Relaxed structures from a DFT study of Si on Mo's site at the ⟨100⟩ edge dislocation in Mo (Im-3m)

They can include metastable forms and reference structures, such as a clean host or a free molecule. Learned potentials proposed many of the starting structures, and made any amorphous part.

The defect in the dipole's cell (Mo587Si), relaxed in PBEsol with the first 380 atoms held:
588
Lattice="33.1361 0 0 0.0801 30.9729 2.2131 0 0 8.8525" pbc="T T T"
Mo 2.434 0.115 2.214
Mo 15.677 0.063 2.215
Mo 5.752 0.269 2.214
Mo 12.323 0.321 2.215
Mo 9.05 0.395 2.215
Mo 17.471 2.063 2.214
Mo 3.99 2.324 2.214
Mo 14.122 2.3 2.215
Mo 7.349 2.524 2.214
Mo 10.694 2.629 2.215
Mo 15.973 4.303 2.215
Mo 5.458 4.538 2.214
Mo 12.685 4.525 2.216
Mo 8.857 4.796 2.215
Mo 11.289 6.626 2.218
Mo 14.548 6.554 2.215
Mo 6.757 6.777 2.215
Mo 13.34 8.846 2.216
Mo 7.712 9.121 2.216
Mo 10.466 9.086 2.216
Mo 14.979 11.032 2.215
Mo 12.019 11.245 2.215
Mo 6.087 11.284 2.215
Mo 9.059 11.44 2.216
Mo 16.539 13.212 2.215
Mo 13.554 13.409 2.215
Mo 4.524 13.46 2.214
Mo 7.526 13.598 2.215
Mo 10.556 13.59 2.215
Mo 18.055 15.391 2.215
Mo 2.993 15.645 2.214
Mo 15.066 15.583 2.214
Mo 6.005 15.781 2.215
Mo 9.036 15.83 2.215
Mo 12.066 15.757 2.214
Mo 19.566 17.566 2.213
Mo 1.456 17.835 2.215
Mo 16.581 17.763 2.214
Mo 13.58 17.935 2.214
Mo 4.477 17.969 2.215
Mo 10.555 18.044 2.214
Mo 7.514 18.054 2.215
Mo 24.062 19.534 2.213
Mo 21.101 19.73 2.213
Mo 27.034 19.691 2.214
Mo 18.141 19.942 2.214
Mo 30.007 19.87 2.215
Mo 33.016 20.023 2.215
Mo 15.141 20.119 2.214
Mo 2.918 20.157 2.215
Mo 12.102 20.246 2.214
Mo 5.977 20.26 2.215
Mo 9.043 20.297 2.214
Mo 22.655 21.888 2.212
Mo 25.409 21.853 2.213
Mo 28.334 22.049 2.214
Mo 19.781 22.128 2.212
Mo 31.36 22.201 2.214
Mo 1.3 22.333 2.214
Mo 16.776 22.287 2.213
Mo 4.4 22.446 2.214
Mo 13.705 22.431 2.213
Mo 7.506 22.517 2.214
Mo 10.61 22.515 2.213
Mo 26.363 24.197 2.214
Mo 21.832 24.349 2.211
Mo 18.573 24.421 2.213
Mo 29.548 24.352 2.214
Mo 32.73 24.48 2.214
Mo 2.761 24.602 2.214
Mo 15.397 24.58 2.213
Mo 5.925 24.702 2.214
Mo 9.081 24.747 2.214
Mo 12.236 24.702 2.214
Mo 24.264 26.178 2.214
Mo 20.435 26.449 2.213
Mo 27.663 26.436 2.214
Mo 30.955 26.588 2.214
Mo 1.064 26.721 2.214
Mo 17.148 26.671 2.214
Mo 4.29 26.847 2.214
Mo 13.915 26.841 2.214
Mo 7.504 26.938 2.214
Mo 10.705 26.945 2.214
Mo 22.427 28.345 2.214
Mo 25.771 28.451 2.214
Mo 29.13 28.65 2.214
Mo 18.998 28.674 2.214
Mo 32.45 28.802 2.214
Mo 2.599 28.945 2.214
Mo 15.65 28.911 2.214
Mo 5.874 29.08 2.214
Mo 12.366 29.101 2.214
Mo 9.124 29.161 2.214
Mo 20.797 30.653 2.214
Mo 17.444 30.911 2.214
Mo 4.091 0.192 4.427
Mo 13.983 0.196 4.428
Mo 7.407 0.346 4.428
Mo 10.68 0.395 4.428
Mo 15.801 2.174 4.428
Mo 5.661 2.414 4.427
Mo 12.339 2.514 4.428
Mo 9 2.595 4.428
Mo 14.342 4.405 4.428
Mo 7.144 4.661 4.428
Mo 10.455 4.899 4.429
Mo 16.128 6.475 4.428
Mo 12.932 6.615 4.43
Mo 5.148 6.69 4.428
Mo 8.415 6.878 4.427
Mo 14.824 8.769 4.429
Mo 11.86 8.926 4.429
Mo 6.259 9.002 4.428
Mo 9.098 9.301 4.43
Mo 16.474 10.94 4.428
Mo 13.495 11.123 4.428
Mo 4.602 11.191 4.428
Mo 7.555 11.398 4.428
Mo 10.557 11.389 4.429
Mo 15.046 13.31 4.428
Mo 6.022 13.54 4.428
Mo 12.062 13.508 4.428
Mo 9.043 13.622 4.428
Mo 16.56 15.487 4.427
Mo 4.498 15.715 4.428
Mo 13.567 15.676 4.427
Mo 7.518 15.821 4.428
Mo 10.553 15.811 4.428
Mo 21.059 17.467 4.427
Mo 18.075 17.664 4.427
Mo 33.089 17.759 4.428
Mo 2.965 17.906 4.428
Mo 15.084 17.856 4.427
Mo 5.994 18.022 4.428
Mo 12.071 18.002 4.427
Mo 9.035 18.062 4.428
Mo 22.563 19.585 4.426
Mo 25.565 19.577 4.427
Mo 28.519 19.783 4.427
Mo 19.626 19.851 4.427
Mo 31.508 19.949 4.428
Mo 16.647 20.034 4.427
Mo 1.396 20.094 4.428
Mo 4.446 20.214 4.428
Mo 13.624 20.189 4.427
Mo 7.51 20.289 4.427
Mo 10.575 20.283 4.427
Mo 24.022 21.673 4.425
Mo 21.261 22.048 4.425
Mo 26.861 21.973 4.427
Mo 29.839 22.131 4.427
Mo 18.297 22.206 4.426
Mo 32.895 22.269 4.428
Mo 2.85 22.392 4.428
Mo 15.249 22.365 4.427
Mo 5.954 22.488 4.427
Mo 9.06 22.527 4.427
Mo 12.161 22.481 4.427
Mo 24.705 24.096 4.428
Mo 27.972 24.284 4.427
Mo 20.189 24.36 4.425
Mo 31.15 24.417 4.427
Mo 1.182 24.542 4.427
Mo 16.993 24.499 4.427
Mo 13.82 24.648 4.426
Mo 4.346 24.657 4.427
Mo 7.506 24.734 4.427
Mo 10.661 24.736 4.427
Mo 22.665 26.076 4.426
Mo 25.977 26.314 4.427
Mo 29.329 26.518 4.427
Mo 18.779 26.569 4.427
Mo 32.583 26.655 4.427
Mo 2.68 26.786 4.427
Mo 15.537 26.76 4.427
Mo 5.898 26.898 4.427
Mo 12.31 26.905 4.427
Mo 9.107 26.956 4.427
Mo 24.12 28.38 4.427
Mo 20.781 28.46 4.426
Mo 27.459 28.56 4.428
Mo 30.798 28.727 4.428
Mo 17.319 28.801 4.427
Mo 0.96 28.874 4.427
Mo 4.24 29.016 4.427
Mo 14.005 29.014 4.428
Mo 7.503 29.132 4.427
Mo 10.745 29.151 4.428
Mo 19.138 30.778 4.427
Mo 2.434 0.115 6.641
Mo 15.677 0.063 6.641
Mo 5.753 0.269 6.64
Mo 12.323 0.321 6.641
Mo 9.05 0.395 6.641
Mo 17.471 2.063 6.641
Mo 3.99 2.324 6.64
Mo 14.122 2.3 6.641
Mo 7.349 2.524 6.641
Mo 10.694 2.629 6.641
Mo 15.973 4.303 6.641
Mo 5.458 4.538 6.64
Mo 12.685 4.525 6.642
Mo 8.857 4.797 6.641
Mo 11.289 6.626 6.643
Mo 14.548 6.554 6.642
Mo 6.757 6.777 6.641
Mo 13.34 8.846 6.643
Mo 7.712 9.121 6.642
Mo 10.466 9.086 6.643
Mo 14.979 11.032 6.641
Mo 12.019 11.245 6.641
Mo 6.087 11.284 6.641
Mo 9.059 11.44 6.642
Mo 16.539 13.212 6.641
Mo 13.554 13.409 6.641
Mo 4.524 13.46 6.64
Mo 7.526 13.598 6.641
Mo 10.556 13.59 6.641
Mo 18.055 15.391 6.641
Mo 2.993 15.645 6.641
Mo 15.066 15.583 6.64
Mo 6.005 15.781 6.641
Mo 9.036 15.83 6.641
Mo 12.066 15.757 6.641
Mo 19.566 17.566 6.64
Mo 1.456 17.835 6.641
Mo 16.581 17.763 6.64
Mo 13.58 17.935 6.64
Mo 4.477 17.969 6.641
Mo 10.555 18.044 6.64
Mo 7.514 18.054 6.641
Mo 24.062 19.534 6.639
Mo 21.101 19.73 6.64
Mo 27.034 19.691 6.64
Mo 18.141 19.942 6.64
Mo 30.007 19.87 6.641
Mo 33.016 20.023 6.641
Mo 15.141 20.119 6.64
Mo 2.918 20.157 6.641
Mo 12.102 20.246 6.64
Mo 5.977 20.26 6.641
Mo 9.043 20.297 6.64
Mo 22.655 21.888 6.638
Mo 25.409 21.853 6.639
Mo 28.334 22.049 6.641
Mo 19.781 22.128 6.638
Mo 31.36 22.201 6.641
Mo 1.3 22.333 6.641
Mo 16.776 22.287 6.639
Mo 4.4 22.446 6.641
Mo 13.705 22.431 6.64
Mo 7.506 22.517 6.64
Mo 10.61 22.515 6.64
Mo 26.363 24.197 6.64
Mo 21.832 24.348 6.638
Mo 18.573 24.421 6.639
Mo 29.548 24.352 6.64
Mo 32.73 24.48 6.64
Mo 2.761 24.602 6.641
Mo 15.397 24.58 6.64
Mo 5.925 24.702 6.64
Mo 9.081 24.747 6.64
Mo 12.236 24.702 6.64
Mo 24.264 26.178 6.64
Mo 20.435 26.449 6.639
Mo 27.662 26.436 6.641
Mo 30.955 26.588 6.64
Mo 1.064 26.721 6.64
Mo 17.148 26.671 6.64
Mo 4.29 26.847 6.64
Mo 13.915 26.841 6.64
Mo 7.504 26.938 6.64
Mo 10.705 26.945 6.64
Mo 22.427 28.345 6.64
Mo 25.771 28.451 6.64
Mo 29.13 28.65 6.641
Mo 18.998 28.674 6.64
Mo 32.45 28.802 6.641
Mo 2.599 28.945 6.64
Mo 15.65 28.911 6.64
Mo 5.874 29.08 6.64
Mo 12.366 29.101 6.641
Mo 9.124 29.161 6.64
Mo 20.797 30.653 6.64
Mo 17.444 30.911 6.64
Mo 4.091 0.192 8.854
Mo 13.983 0.196 8.854
Mo 7.407 0.346 8.854
Mo 10.68 0.395 8.855
Mo 15.801 2.174 8.855
Mo 5.661 2.414 8.854
Mo 12.339 2.514 8.855
Mo 9 2.595 8.855
Mo 14.341 4.405 8.855
Mo 7.144 4.661 8.855
Mo 10.456 4.897 8.856
Mo 16.128 6.475 8.855
Mo 12.932 6.615 8.857
Mo 5.148 6.69 8.855
Mo 8.415 6.878 8.854
Mo 14.824 8.769 8.856
Mo 11.86 8.926 8.856
Mo 6.259 9.002 8.855
Mo 9.098 9.301 8.856
Mo 16.474 10.94 8.855
Mo 13.495 11.123 8.855
Mo 4.602 11.192 8.854
Mo 7.555 11.398 8.854
Mo 10.557 11.389 8.855
Mo 15.046 13.31 8.855
Mo 6.022 13.54 8.855
Mo 12.062 13.508 8.855
Mo 9.043 13.622 8.855
Mo 16.56 15.487 8.854
Mo 4.498 15.715 8.855
Mo 13.567 15.676 8.854
Mo 7.518 15.821 8.855
Mo 10.553 15.811 8.854
Mo 21.059 17.467 8.853
Mo 18.075 17.664 8.854
Mo 33.089 17.759 8.855
Mo 2.965 17.906 8.854
Mo 15.084 17.856 8.854
Mo 5.994 18.022 8.855
Mo 12.071 18.002 8.854
Mo 9.035 18.062 8.854
Mo 22.563 19.585 8.853
Mo 25.565 19.577 8.854
Mo 28.519 19.783 8.854
Mo 19.626 19.851 8.853
Mo 31.508 19.949 8.854
Mo 16.647 20.034 8.854
Mo 1.396 20.094 8.855
Mo 4.446 20.214 8.854
Mo 13.624 20.189 8.854
Mo 7.51 20.289 8.854
Mo 10.575 20.283 8.854
Mo 24.022 21.673 8.852
Mo 21.261 22.048 8.852
Mo 26.862 21.973 8.853
Mo 29.839 22.131 8.854
Mo 18.297 22.206 8.853
Mo 32.895 22.269 8.854
Mo 2.85 22.392 8.854
Mo 15.249 22.365 8.853
Mo 5.954 22.488 8.854
Mo 9.06 22.527 8.854
Mo 12.161 22.481 8.854
Mo 24.705 24.096 8.854
Mo 27.972 24.284 8.854
Mo 20.189 24.36 8.852
Mo 31.15 24.417 8.854
Mo 1.182 24.542 8.854
Mo 16.992 24.499 8.854
Mo 13.82 24.648 8.853
Mo 4.346 24.657 8.854
Mo 7.506 24.734 8.854
Mo 10.661 24.736 8.853
Mo 22.666 26.076 8.853
Mo 25.977 26.314 8.854
Mo 29.329 26.518 8.854
Mo 18.779 26.569 8.853
Mo 32.583 26.655 8.854
Mo 2.68 26.786 8.854
Mo 15.537 26.76 8.854
Mo 5.898 26.898 8.854
Mo 12.31 26.905 8.854
Mo 9.107 26.956 8.854
Mo 24.121 28.38 8.854
Mo 20.781 28.46 8.853
Mo 27.459 28.56 8.855
Mo 30.798 28.727 8.854
Mo 17.319 28.801 8.854
Mo 0.96 28.874 8.854
Mo 4.24 29.016 8.854
Mo 14.005 29.014 8.854
Mo 7.503 29.132 8.854
Mo 10.745 29.151 8.854
Mo 19.138 30.778 8.854
Mo 24 1.82 2.216
Mo 20.756 1.874 2.214
Mo 27.247 1.9 2.213
Mo 30.519 2.034 2.216
Mo 0.669 2.173 2.214
Mo 22.419 4.032 2.216
Mo 25.618 4.038 2.213
Mo 19.207 4.134 2.215
Mo 28.828 4.131 2.215
Mo 32.052 4.255 2.216
Mo 2.164 4.387 2.215
Mo 24.042 6.231 2.21
Mo 20.889 6.274 2.216
Mo 27.195 6.298 2.237
Mo 17.726 6.395 2.215
Mo 30.356 6.375 2.21
Mo 0.385 6.496 2.217
Mo 3.57 6.623 2.214
Mo 19.417 8.543 2.217
Mo 22.513 8.46 2.219
Mo 25.614 8.46 2.207
Mo 28.722 8.53 2.208
Mo 31.817 8.643 2.22
Mo 16.344 8.687 2.215
Mo 1.759 8.773 2.217
Mo 4.787 8.926 2.214
Mo 21.022 10.726 2.217
Mo 24.081 10.675 2.21
Mo 27.144 10.697 2.232
Mo 30.2 10.815 2.21
Mo 0.101 10.949 2.216
Mo 17.982 10.855 2.215
Mo 3.112 11.104 2.214
Mo 22.569 12.928 2.215
Mo 25.608 12.918 2.212
Mo 19.542 13.039 2.215
Mo 28.643 13.004 2.212
Mo 31.662 13.137 2.215
Mo 1.53 13.294 2.215
Mo 24.086 15.139 2.216
Mo 21.056 15.217 2.214
Mo 27.115 15.19 2.213
Mo 30.126 15.324 2.217
Mo 33.127 15.486 2.215
Mo 22.564 17.386 2.213
Mo 25.594 17.374 2.214
Mo 28.596 17.513 2.215
Mo 31.589 17.681 2.214
Mo 24.072 30.583 2.214
Mo 27.368 30.707 2.215
Mo 30.685 30.862 2.215
Mo 0.776 0.04 4.427
Mo 22.373 1.822 4.427
Mo 25.618 1.846 4.427
Mo 19.113 1.96 4.427
Mo 28.881 1.963 4.428
Mo 32.163 2.098 4.428
Mo 2.324 2.246 4.427
Mo 24.019 4.024 4.427
Mo 20.818 4.07 4.428
Mo 27.222 4.076 4.428
Mo 17.586 4.215 4.428
Mo 30.434 4.193 4.428
Mo 0.529 4.321 4.428
Mo 3.788 4.457 4.427
Mo 22.462 6.239 4.428
Mo 25.612 6.234 4.428
Mo 19.304 6.327 4.428
Mo 28.777 6.313 4.428
Mo 31.935 6.433 4.428
Mo 1.967 6.558 4.428
Mo 24.103 8.449 4.428
Mo 20.982 8.493 4.428
Si 27.168 8.478 4.428
Mo 17.878 8.609 4.428
Mo 30.227 8.583 4.427
Mo 0.203 8.706 4.428
Mo 3.275 8.844 4.427
Mo 22.55 10.693 4.427
Mo 25.612 10.689 4.427
Mo 19.499 10.784 4.428
Mo 28.675 10.767 4.428
Mo 31.721 10.882 4.428
Mo 1.611 11.024 4.428
Mo 24.089 12.906 4.427
Mo 21.055 12.969 4.428
Mo 27.127 12.953 4.427
Mo 18.038 13.117 4.428
Mo 30.152 13.062 4.428
Mo 33.163 13.212 4.427
Mo 3.026 13.377 4.427
Mo 25.602 15.149 4.427
Mo 22.566 15.166 4.427
Mo 19.552 15.3 4.428
Mo 28.622 15.255 4.427
Mo 31.629 15.409 4.428
Mo 1.493 15.568 4.427
Mo 24.078 17.351 4.427
Mo 27.098 17.431 4.427
Mo 30.092 17.595 4.428
Mo 22.44 30.578 4.426
Mo 25.714 30.63 4.427
Mo 29.03 30.783 4.427
Mo 32.343 30.935 4.426
Mo 23.999 1.82 6.638
Mo 20.756 1.874 6.641
Mo 27.247 1.9 6.643
Mo 30.518 2.035 6.639
Mo 0.669 2.173 6.641
Mo 22.42 4.032 6.64
Mo 25.618 4.038 6.642
Mo 19.207 4.134 6.64
Mo 28.828 4.131 6.641
Mo 32.052 4.255 6.64
Mo 2.164 4.387 6.64
Mo 24.042 6.23 6.645
Mo 20.889 6.274 6.639
Mo 27.195 6.298 6.618
Mo 17.726 6.395 6.642
Mo 30.356 6.376 6.645
Mo 0.385 6.496 6.639
Mo 3.57 6.623 6.641
Mo 19.417 8.543 6.639
Mo 22.513 8.46 6.636
Mo 25.614 8.46 6.647
Mo 28.721 8.53 6.649
Mo 31.817 8.642 6.636
Mo 16.344 8.687 6.642
Mo 1.759 8.773 6.638
Mo 4.787 8.926 6.641
Mo 21.022 10.726 6.639
Mo 24.08 10.675 6.644
Mo 27.144 10.696 6.623
Mo 30.2 10.815 6.645
Mo 0.101 10.949 6.639
Mo 17.982 10.855 6.642
Mo 3.112 11.104 6.64
Mo 22.569 12.928 6.639
Mo 25.608 12.918 6.641
Mo 19.542 13.039 6.64
Mo 28.643 13.004 6.643
Mo 31.662 13.137 6.64
Mo 1.53 13.294 6.64
Mo 24.085 15.139 6.638
Mo 21.056 15.216 6.64
Mo 27.115 15.19 6.641
Mo 30.126 15.324 6.638
Mo 33.127 15.486 6.641
Mo 22.564 17.385 6.641
Mo 25.594 17.374 6.641
Mo 28.596 17.513 6.641
Mo 31.589 17.681 6.642
Mo 24.071 30.581 6.64
Mo 27.368 30.708 6.641
Mo 30.687 30.86 6.641
Mo 0.778 0.039 8.854
Mo 22.376 1.824 8.853
Mo 25.619 1.846 8.854
Mo 19.116 1.961 8.854
Mo 28.878 1.964 8.854
Mo 32.159 2.101 8.854
Mo 2.321 2.248 8.853
Mo 24.017 4.021 8.854
Mo 20.814 4.071 8.854
Mo 27.222 4.102 8.854
Mo 17.584 4.215 8.854
Mo 30.436 4.192 8.854
Mo 0.534 4.322 8.854
Mo 3.79 4.457 8.854
Mo 22.466 6.243 8.854
Mo 25.617 6.243 8.854
Mo 19.302 6.327 8.855
Mo 28.772 6.32 8.854
Mo 31.932 6.437 8.855
Mo 1.968 6.559 8.854
Mo 24.067 8.447 8.854
Mo 20.97 8.493 8.854
Mo 27.167 8.488 8.854
Mo 17.875 8.609 8.855
Mo 30.264 8.582 8.854
Mo 0.216 8.705 8.854
Mo 3.278 8.844 8.854
Mo 22.551 10.686 8.853
Mo 25.612 10.685 8.853
Mo 19.498 10.785 8.854
Mo 28.674 10.76 8.854
Mo 31.72 10.875 8.854
Mo 1.611 11.025 8.854
Mo 24.087 12.909 8.853
Mo 27.127 12.931 8.854
Mo 21.052 12.97 8.854
Mo 18.037 13.117 8.854
Mo 30.154 13.064 8.854
Mo 33.165 13.213 8.854
Mo 3.027 13.377 8.853
Mo 25.604 15.149 8.853
Mo 22.568 15.163 8.853
Mo 19.554 15.298 8.854
Mo 28.621 15.256 8.854
Mo 31.627 15.407 8.854
Mo 1.492 15.567 8.854
Mo 24.078 17.35 8.853
Mo 27.099 17.433 8.853
Mo 30.092 17.594 8.854
Mo 22.44 30.578 8.854
Mo 25.714 30.63 8.854
Mo 29.029 30.784 8.854
Mo 32.343 30.935 8.855

The defect in the perfect supercell (Mo251Si), relaxed in PBEsol with the first 46 atoms held:
252
Lattice="21.9088 0 0 10.9544 19.9182 0 0 0 8.8525" pbc="T T T"
Mo 10.954 2.213 0
Mo 10.954 6.639 0
Mo 6.26 8.853 0
Mo 9.39 8.853 0
Mo 12.519 8.853 0
Mo 17.214 11.066 0
Mo 20.344 11.066 0
Mo 23.474 11.066 0
Mo 21.909 13.279 0
Mo 21.909 17.705 0
Mo 10.954 0 2.213
Mo 10.954 4.426 2.213
Mo 9.39 6.639 2.213
Mo 12.519 6.639 2.213
Mo 7.825 8.853 2.213
Mo 10.954 8.853 2.213
Mo 14.084 8.853 2.213
Mo 18.779 11.066 2.213
Mo 21.909 11.066 2.213
Mo 25.039 11.066 2.213
Mo 20.344 13.279 2.213
Mo 23.474 13.279 2.213
Mo 21.909 15.492 2.213
Mo 10.954 2.213 4.426
Mo 10.954 6.639 4.426
Mo 6.26 8.853 4.426
Mo 9.39 8.853 4.426
Mo 12.519 8.853 4.426
Mo 17.214 11.066 4.426
Mo 20.344 11.066 4.426
Mo 23.474 11.066 4.426
Mo 21.909 13.279 4.426
Mo 21.909 17.705 4.426
Mo 10.954 0 6.639
Mo 10.954 4.426 6.639
Mo 9.39 6.639 6.639
Mo 12.519 6.639 6.639
Mo 7.825 8.853 6.639
Mo 10.954 8.853 6.639
Mo 14.084 8.853 6.639
Mo 18.779 11.066 6.639
Mo 21.909 11.066 6.639
Mo 25.039 11.066 6.639
Mo 20.344 13.279 6.639
Mo 23.474 13.279 6.639
Mo 21.909 15.492 6.639
Si 0 0 -0.001
Mo 6.242 0 0
Mo 9.386 0 0
Mo 12.523 0 -0.001
Mo 15.667 0 -0.001
Mo 18.812 0.002 0.001
Mo 1.565 2.216 -0.001
Mo 14.086 2.212 0
Mo 17.214 2.214 0
Mo 20.339 2.22 0
Mo 3.127 4.42 0
Mo 6.254 4.425 -0.001
Mo 9.388 4.425 -0.001
Mo 12.52 4.425 0
Mo 15.654 4.425 0
Mo 7.827 6.641 -0.001
Mo 14.082 6.641 0
Mo 17.212 6.643 0
Mo 23.474 6.636 -0.001
Mo 21.909 8.848 -0.001
Mo 15.649 8.85 0
Mo 18.779 8.851 -0.001
Mo 25.039 8.852 -0.001
Mo 7.825 11.068 0
Mo 10.955 11.071 0
Mo 14.084 11.067 0
Mo 26.605 11.07 -0.001
Mo 9.39 13.284 0
Mo 12.52 13.284 0.001
Mo 15.651 13.275 0
Mo 18.781 13.278 0
Mo 25.037 13.278 0
Mo 28.168 13.277 0
Mo 10.955 15.493 0
Mo 14.082 15.499 0
Mo 17.209 15.493 -0.001
Mo 20.344 15.493 -0.001
Mo 23.475 15.493 0
Mo 26.609 15.495 0
Mo 29.737 15.5 -0.001
Mo 12.525 17.699 -0.001
Mo 15.649 17.705 -0.001
Mo 25.041 17.706 0.001
Mo 28.171 17.705 0
Mo 31.299 17.703 0
Mo 1.565 0 2.217
Mo 4.693 0.001 2.208
Mo 7.824 0.001 2.209
Mo 14.085 0 2.213
Mo 17.215 0 2.21
Mo 20.34 0.001 2.217
Mo 3.128 2.21 2.216
Mo 6.256 2.213 2.21
Mo 9.388 2.213 2.213
Mo 12.52 2.212 2.213
Mo 15.651 2.212 2.212
Mo 18.779 2.21 2.217
Mo 21.908 2.188 2.188
Mo 4.693 4.425 2.212
Mo 7.823 4.426 2.211
Mo 14.085 4.426 2.213
Mo 17.217 4.424 2.212
Mo 20.346 4.423 2.213
Mo 23.473 4.424 2.214
Mo 6.259 6.639 2.213
Mo 15.65 6.639 2.213
Mo 18.781 6.633 2.21
Mo 21.909 6.634 2.214
Mo 25.037 6.633 2.21
Mo 17.214 8.854 2.213
Mo 20.345 8.851 2.212
Mo 23.475 8.852 2.213
Mo 26.605 8.856 2.213
Mo 6.259 11.064 2.214
Mo 9.39 11.068 2.213
Mo 12.519 11.068 2.214
Mo 15.649 11.063 2.215
Mo 7.827 13.286 2.21
Mo 10.955 13.285 2.215
Mo 14.084 13.285 2.21
Mo 17.213 13.279 2.213
Mo 26.605 13.281 2.213
Mo 9.39 15.496 2.214
Mo 12.517 15.495 2.216
Mo 15.646 15.494 2.212
Mo 18.778 15.493 2.212
Mo 25.039 15.493 2.212
Mo 28.171 15.494 2.212
Mo 10.956 17.729 2.19
Mo 14.083 17.709 2.217
Mo 17.211 17.706 2.211
Mo 20.343 17.706 2.213
Mo 23.475 17.705 2.214
Mo 26.607 17.707 2.211
Mo 29.736 17.708 2.217
Mo 0 0.001 4.426
Mo 3.125 0.002 4.425
Mo 6.251 0 4.425
Mo 9.389 0 4.424
Mo 12.52 0 4.428
Mo 15.658 0.001 4.427
Mo 18.785 -0.001 4.426
Mo 1.564 2.212 4.426
Mo 4.691 2.21 4.426
Mo 7.824 2.212 4.425
Mo 14.084 2.212 4.427
Mo 17.219 2.209 4.426
Mo 20.346 2.211 4.424
Mo 3.127 4.423 4.426
Mo 6.256 4.425 4.426
Mo 9.389 4.426 4.426
Mo 12.519 4.426 4.426
Mo 15.651 4.424 4.426
Mo 18.782 4.422 4.426
Mo 21.909 4.403 4.425
Mo 4.695 6.641 4.426
Mo 7.824 6.639 4.426
Mo 14.084 6.639 4.426
Mo 17.216 6.639 4.426
Mo 20.346 6.635 4.425
Mo 23.473 6.636 4.426
Mo 15.649 8.85 4.426
Mo 18.78 8.85 4.425
Mo 21.909 8.851 4.426
Mo 25.038 8.851 4.426
Mo 7.825 11.069 4.426
Mo 10.955 11.068 4.426
Mo 14.084 11.068 4.427
Mo 26.604 11.068 4.426
Mo 9.391 13.283 4.426
Mo 12.517 13.284 4.427
Mo 15.648 13.279 4.426
Mo 18.778 13.279 4.426
Mo 25.039 13.28 4.426
Mo 28.169 13.279 4.426
Mo 10.955 15.516 4.427
Mo 14.082 15.497 4.426
Mo 17.212 15.494 4.426
Mo 20.345 15.492 4.426
Mo 23.475 15.492 4.426
Mo 26.607 15.495 4.426
Mo 29.737 15.497 4.426
Mo 12.517 17.708 4.427
Mo 15.644 17.71 4.426
Mo 18.779 17.706 4.425
Mo 25.039 17.706 4.427
Mo 28.173 17.709 4.426
Mo 31.3 17.707 4.425
Mo 1.569 0 6.634
Mo 4.695 0.001 6.642
Mo 7.824 0 6.639
Mo 14.085 0 6.643
Mo 17.216 -0.001 6.644
Mo 20.345 0.001 6.635
Mo 3.128 2.211 6.634
Mo 6.257 2.212 6.641
Mo 9.388 2.213 6.638
Mo 12.52 2.213 6.639
Mo 15.652 2.212 6.641
Mo 18.781 2.21 6.635
Mo 4.693 4.425 6.64
Mo 7.824 4.426 6.64
Mo 14.085 4.425 6.64
Mo 17.218 4.425 6.64
Mo 20.347 4.424 6.636
Mo 23.474 4.424 6.638
Mo 6.259 6.64 6.639
Mo 15.65 6.638 6.639
Mo 18.78 6.633 6.642
Mo 21.908 6.634 6.637
Mo 25.037 6.634 6.642
Mo 17.214 8.854 6.638
Mo 20.345 8.851 6.638
Mo 23.474 8.852 6.639
Mo 26.605 8.857 6.638
Mo 6.259 11.064 6.639
Mo 9.389 11.068 6.639
Mo 12.519 11.068 6.64
Mo 15.649 11.063 6.639
Mo 7.827 13.287 6.641
Mo 10.955 13.285 6.638
Mo 14.082 13.286 6.642
Mo 17.213 13.279 6.638
Mo 26.605 13.281 6.639
Mo 9.391 15.495 6.638
Mo 12.517 15.495 6.638
Mo 15.646 15.494 6.64
Mo 18.779 15.492 6.639
Mo 25.04 15.493 6.641
Mo 28.171 15.494 6.64
Mo 14.084 17.709 6.635
Mo 17.212 17.706 6.64
Mo 20.343 17.706 6.639
Mo 23.475 17.706 6.639
Mo 26.608 17.706 6.641
Mo 29.736 17.709 6.635
Mo 21.908 2.19 6.661
Mo 10.956 17.731 6.664
Mo 3.098 -0.001 8.851
Mo 4.693 2.214 8.851
Mo 7.822 2.213 8.851
Mo 18.782 4.42 8.852
Mo 21.909 4.426 8.851
Mo 4.697 6.643 8.852
Mo 20.344 6.635 8.851
Mo 18.777 17.706 8.852
